Relaxed surfaces of RhSc3S6 (Fdd2)

Miller indices refer to the conventional cell with roughly a = 10.1 Å, b = 7.3 Å, c = 21.7 Å. A slab's termination, or an adsorbate's site, needn't be the most stable one. Unless it was free, the lattice is the bulk crystal's, which may come from another functional.

A (100) slab with H added as an adsorbate (1 H, 4 Rh, 24 S and 12 Sc atoms, net moment 1 μB), relaxed in r2SCAN+rVV10 with the first 20 atoms held:
41
Lattice="7.1496 0 0 -3.5748 10.9725 0 0 0 22.5985" pbc="T T F"
S -0.222 3.869 5.882
S -0.036 7.295 6.072
S 3.753 0.059 6.202
S 3.722 3.854 6.237
S 3.498 7.157 6.187
Sc 1.791 9.133 6.333
S -3.531 10.927 6.334
Sc 5.544 1.795 6.447
Rh -1.746 5.568 6.398
Sc 1.538 5.487 6.476
Rh 7.119 0.004 8.744
S 5.348 5.43 8.687
Sc 3.618 7.261 8.715
Sc 0.007 10.968 8.674
S 1.76 1.737 8.818
Sc 3.544 3.609 8.765
S 1.903 9.239 8.794
S -1.918 9.279 8.757
S 5.404 1.784 8.883
S 1.8 5.459 8.918
S 0.095 7.293 11.241
S -3.554 10.945 11.186
S 0.184 3.747 11.279
S 3.611 7.207 11.272
Sc -1.714 9.138 11.31
S 0.047 10.917 11.287
Sc 1.901 1.705 11.397
S 3.48 3.791 11.356
Sc -1.714 5.473 11.413
Rh 1.822 5.516 11.354
Sc 3.322 10.773 13.586
Sc 0.314 3.824 13.699
Sc 0.192 7.37 13.687
S 1.985 5.596 13.76
Rh -0.168 10.956 13.765
S -1.482 5.487 13.915
S -1.79 9.183 13.873
S 1.554 1.594 13.967
S 5.128 1.694 14.061
S 1.471 9.383 14.488
H 5.253 1.596 15.398

A (100) slab with H added as an adsorbate (1 H, 4 Rh, 24 S and 12 Sc atoms, net moment 1 μB), relaxed in r2SCAN+rVV10 with the first 20 atoms held:
41
Lattice="7.1496 0 0 -3.5748 10.9725 0 0 0 22.5985" pbc="T T F"
S -0.222 3.869 5.882
S -0.036 7.295 6.072
S 3.753 0.059 6.202
S 3.722 3.854 6.237
S 3.498 7.157 6.187
Sc 1.791 9.133 6.333
S -3.531 10.927 6.334
Sc 5.544 1.795 6.447
Rh -1.746 5.568 6.398
Sc 1.538 5.487 6.476
Rh 7.119 0.004 8.744
S 5.348 5.43 8.687
Sc 3.618 7.261 8.715
Sc 0.007 10.968 8.674
S 1.76 1.737 8.818
Sc 3.544 3.609 8.765
S 1.903 9.239 8.794
S -1.918 9.279 8.757
S 5.404 1.784 8.883
S 1.8 5.459 8.918
S -3.567 10.946 11.18
S 0.203 3.759 11.309
S 3.624 7.199 11.263
S 0.099 7.31 11.264
Sc -1.725 9.148 11.32
S 0.036 10.921 11.296
Sc 1.881 1.699 11.394
S 3.479 3.8 11.356
Sc -1.686 5.474 11.425
Rh 1.832 5.541 11.359
H 4.968 2.313 12.947
Sc 3.27 10.792 13.581
Sc 0.438 3.895 13.73
Sc 0.149 7.42 13.718
S 2.031 5.701 13.757
Rh -0.224 10.921 13.766
S -1.446 5.448 13.93
S -1.865 9.149 13.87
S 1.519 1.592 13.961
S 5.031 1.63 14.114
S 1.446 9.393 14.526

A (100) slab with H added as an adsorbate (1 H, 4 Rh, 24 S and 12 Sc atoms, net moment 0.9 μB), relaxed in r2SCAN+rVV10 with the first 20 atoms held:
41
Lattice="7.1496 0 0 -3.5748 10.9725 0 0 0 22.5985" pbc="T T F"
S -0.222 3.869 5.882
S -0.036 7.295 6.072
S 3.753 0.059 6.202
S 3.722 3.854 6.237
S 3.498 7.157 6.187
Sc 1.791 9.133 6.333
S -3.531 10.927 6.334
Sc 5.544 1.795 6.447
Rh -1.746 5.568 6.398
Sc 1.538 5.487 6.476
Rh 7.119 0.004 8.744
S 5.348 5.43 8.687
Sc 3.618 7.261 8.715
Sc 0.007 10.968 8.674
S 1.76 1.737 8.818
Sc 3.544 3.609 8.765
S 1.903 9.239 8.794
S -1.918 9.279 8.757
S 5.404 1.784 8.883
S 1.8 5.459 8.918
S -3.52 10.913 11.195
S 0.167 3.722 11.34
S 3.48 3.774 11.343
S 3.6 7.201 11.282
S 0.094 7.252 11.269
Sc -1.709 9.114 11.332
S 0.057 10.905 11.271
Sc 1.901 1.719 11.366
Sc -1.738 5.457 11.443
Rh 1.8 5.471 11.367
Sc 3.382 10.91 13.642
Sc 0.196 7.253 13.71
Rh 3.612 0.02 13.844
Sc 0.021 3.583 13.799
S 1.856 5.411 13.768
S 1.743 1.619 13.935
S -1.579 5.502 13.921
S -1.645 9.258 13.899
S 5.391 1.751 14.034
S 1.554 9.349 14.421
H 3.477 0.14 15.366

A (100) slab (4 Rh, 24 S and 12 Sc atoms), relaxed in r2SCAN+rVV10 with the first 20 atoms held:
40
Lattice="7.1496 0 0 -3.5748 10.9725 0 0 0 22.5985" pbc="T T F"
S -0.222 3.869 5.882
S -0.036 7.295 6.072
S 3.753 0.059 6.202
S 3.722 3.854 6.237
S 3.498 7.157 6.187
Sc 1.791 9.133 6.333
S -3.531 10.927 6.334
Sc 5.544 1.795 6.447
Rh -1.746 5.568 6.398
Sc 1.538 5.487 6.476
Rh 7.119 0.004 8.744
S 5.348 5.43 8.687
Sc 3.618 7.261 8.715
Sc 0.007 10.968 8.674
S 1.76 1.737 8.818
Sc 3.544 3.609 8.765
S 1.903 9.239 8.794
S -1.918 9.279 8.757
S 5.404 1.784 8.883
S 1.8 5.459 8.918
S 0.044 7.272 11.214
S -3.56 10.949 11.18
S 0.117 3.751 11.304
S 3.446 3.795 11.34
S 3.549 7.22 11.279
Sc -1.819 9.096 11.334
Sc 1.836 1.775 11.384
Sc -1.775 5.484 11.423
Rh 1.756 5.491 11.355
S -0.013 10.916 11.41
Sc 6.901 0.005 13.624
Sc 0.189 7.283 13.65
Rh 3.618 0.086 13.698
Sc 0.009 3.649 13.764
S 1.837 5.443 13.763
S 1.714 1.674 13.914
S -1.603 5.547 13.893
S -1.638 9.343 13.861
S 5.327 1.813 14.031
S 1.569 9.359 14.211

A (100) slab (4 Rh, 24 S and 12 Sc atoms), relaxed in HSE06+D4 with the first 20 atoms held:
40
Lattice="7.1496 0 0 -3.5748 10.9725 0 0 0 22.5985" pbc="T T F"
S -0.222 3.869 5.882
S -0.036 7.295 6.072
S 3.753 0.059 6.202
S 3.722 3.854 6.237
S 3.498 7.157 6.187
Sc 1.791 9.133 6.333
S -3.531 10.927 6.334
Sc 5.544 1.795 6.447
Rh -1.746 5.568 6.398
Sc 1.538 5.487 6.476
Rh 7.119 0.004 8.744
S 5.348 5.43 8.687
Sc 3.618 7.261 8.715
Sc 0.007 10.968 8.674
S 1.76 1.737 8.818
Sc 3.544 3.609 8.765
S 1.903 9.239 8.794
S -1.918 9.279 8.757
S 5.404 1.784 8.883
S 1.8 5.459 8.918
S -3.55 10.943 11.148
S 0.03 7.255 11.178
Sc 1.824 1.777 11.346
S 0.128 3.768 11.266
S 3.426 3.806 11.317
Rh 1.757 5.494 11.322
S 3.55 7.213 11.258
Sc -1.825 9.086 11.304
Sc -1.783 5.474 11.395
S -0.034 10.911 11.384
Sc 6.907 0.003 13.574
Sc 0.186 7.272 13.603
Rh 3.615 0.086 13.657
Sc -0.002 3.643 13.716
S 1.82 5.434 13.716
S -1.616 9.355 13.81
S 1.709 1.673 13.855
S -1.603 5.541 13.853
S 5.345 1.803 13.958
S 1.564 9.357 14.103

A (100) slab with H added as an adsorbate (1 H, 4 Rh, 24 S and 12 Sc atoms, net moment 1 μB), relaxed in HSE06+D4 with the first 20 atoms held:
41
Lattice="7.1496 0 0 -3.5748 10.9725 0 0 0 22.5985" pbc="T T F"
S -0.222 3.869 5.882
S -0.036 7.295 6.072
S 3.753 0.059 6.202
S 3.722 3.854 6.237
S 3.498 7.157 6.187
Sc 1.791 9.133 6.333
S -3.531 10.927 6.334
Sc 5.544 1.795 6.447
Rh -1.746 5.568 6.398
Sc 1.538 5.487 6.476
Rh 7.119 0.004 8.744
S 5.348 5.43 8.687
Sc 3.618 7.261 8.715
Sc 0.007 10.968 8.674
S 1.76 1.737 8.818
Sc 3.544 3.609 8.765
S 1.903 9.239 8.794
S -1.918 9.279 8.757
S 5.404 1.784 8.883
S 1.8 5.459 8.918
S -3.55 10.942 11.15
S 3.631 7.192 11.242
S 0.09 7.297 11.229
S 0.224 3.778 11.274
S 3.464 3.815 11.333
Rh 1.839 5.55 11.324
Sc -1.725 9.14 11.289
S 0.026 10.912 11.26
Sc 1.886 1.695 11.36
Sc -1.685 5.466 11.397
H 5.001 2.271 12.882
Sc 3.279 10.781 13.537
Sc 0.459 3.909 13.683
S 2.032 5.716 13.709
Sc 0.148 7.417 13.673
S -1.85 9.157 13.824
Rh -0.219 10.931 13.75
S 1.509 1.596 13.905
S -1.43 5.439 13.889
S 5.048 1.609 14.056
S 1.45 9.386 14.445
